Relaxed structures: P63/mmc Ru(0001) on I4/mmm MoSi2(001)

5 cells of Ru(0001) on 3 of MoSi2(001), with [1-100] along [110]; the film is strained by +0.5% and −3.3% in the plane and +0.8% along its normal. The learned potential PET-MAD placed the film on the substrate, for up to three pairs of terminations. DFT then relaxed up to 6 Å on each side of the interface, with the rest of the substrate held and the rest of the film rigid, and the same atoms of each slab alone.

The interface (Mo9Ru30Si18), relaxed in r2SCAN+rVV10:
57
Lattice="3.1979 3.1979 0 -6.3958 3.1979 0 0 0 35.84" pbc="T T F"
Si -1.597 1.596 6.605
Si -4.794 4.794 6.605
Si -1.597 4.794 6.605
Mo -3.198 3.196 7.845
Mo 0 3.196 7.845
Mo -3.198 6.394 7.845
Si -1.599 1.598 9.101
Si -4.796 4.795 9.101
Si -1.599 4.795 9.101
Si 0 0 10.404
Si -3.198 3.198 10.404
Si 0 3.198 10.404
Mo -1.599 1.599 11.675
Mo 1.599 1.599 11.675
Mo -1.599 4.797 11.675
Si -0.003 0.003 12.975
Si -3.199 3.197 12.982
Si 0.003 3.195 12.975
Si -1.603 1.606 14.284
Si -4.79 4.793 14.284
Si -1.603 4.794 14.28
Mo -3.197 3.2 15.598
Mo -0.005 3.202 15.565
Mo -3.194 6.39 15.565
Si -1.549 1.557 16.777
Si 1.556 1.649 16.775
Si -1.59 4.803 16.765
Ru -4.886 3.355 18.593
Ru 0.156 4.707 18.597
Ru -0.373 2.178 18.695
Ru 2.181 2.825 18.692
Ru -2.362 4.036 18.8
Ru -1.506 1.061 20.802
Ru 1.065 1.691 20.801
Ru -3.441 2.95 20.832
Ru -0.854 3.598 20.803
Ru -2.794 5.539 20.805
Ru -0.427 2.123 22.949
Ru -4.912 3.412 22.929
Ru 0.214 4.682 22.929
Ru 2.123 2.774 22.95
Ru -2.351 4.048 22.955
Ru -1.507 1.046 25.101
Ru 1.052 1.685 25.101
Ru -3.426 2.964 25.101
Ru -0.867 3.604 25.101
Ru -2.786 5.523 25.101
Ru -0.427 2.123 27.262
Ru 2.131 2.762 27.262
Ru -4.904 3.402 27.262
Ru -2.346 4.041 27.262
Ru 0.213 4.681 27.262
Ru -1.51 1.039 29.334
Ru 1.048 1.679 29.334
Ru -3.429 2.958 29.334
Ru -0.871 3.598 29.334
Ru -2.789 5.516 29.334

The strained slab of P63/mmc Ru(0001) alone (Ru30), relaxed in r2SCAN+rVV10:
30
Lattice="3.1979 3.1979 0 -6.3958 3.1979 0 0 0 24" pbc="T T F"
Ru -0.425 2.126 6.695
Ru 2.133 2.766 6.695
Ru -4.902 3.405 6.695
Ru -2.344 4.045 6.695
Ru 0.214 4.684 6.695
Ru -1.508 1.043 8.762
Ru 1.05 1.683 8.762
Ru -3.427 2.962 8.762
Ru -0.869 3.602 8.762
Ru -2.788 5.52 8.762
Ru -0.429 2.12 10.903
Ru 2.13 2.759 10.903
Ru -4.906 3.399 10.903
Ru -2.348 4.038 10.903
Ru 0.211 4.678 10.903
Ru -1.51 1.044 13.066
Ru 1.049 1.684 13.066
Ru -3.429 2.963 13.066
Ru -0.87 3.603 13.066
Ru -2.789 5.521 13.066
Ru -0.43 2.121 15.227
Ru 2.128 2.761 15.227
Ru -4.907 3.4 15.227
Ru -2.349 4.04 15.227
Ru 0.21 4.679 15.227
Ru -1.513 1.038 17.299
Ru 1.045 1.678 17.299
Ru -3.432 2.957 17.299
Ru -0.874 3.596 17.299
Ru -2.792 5.515 17.299
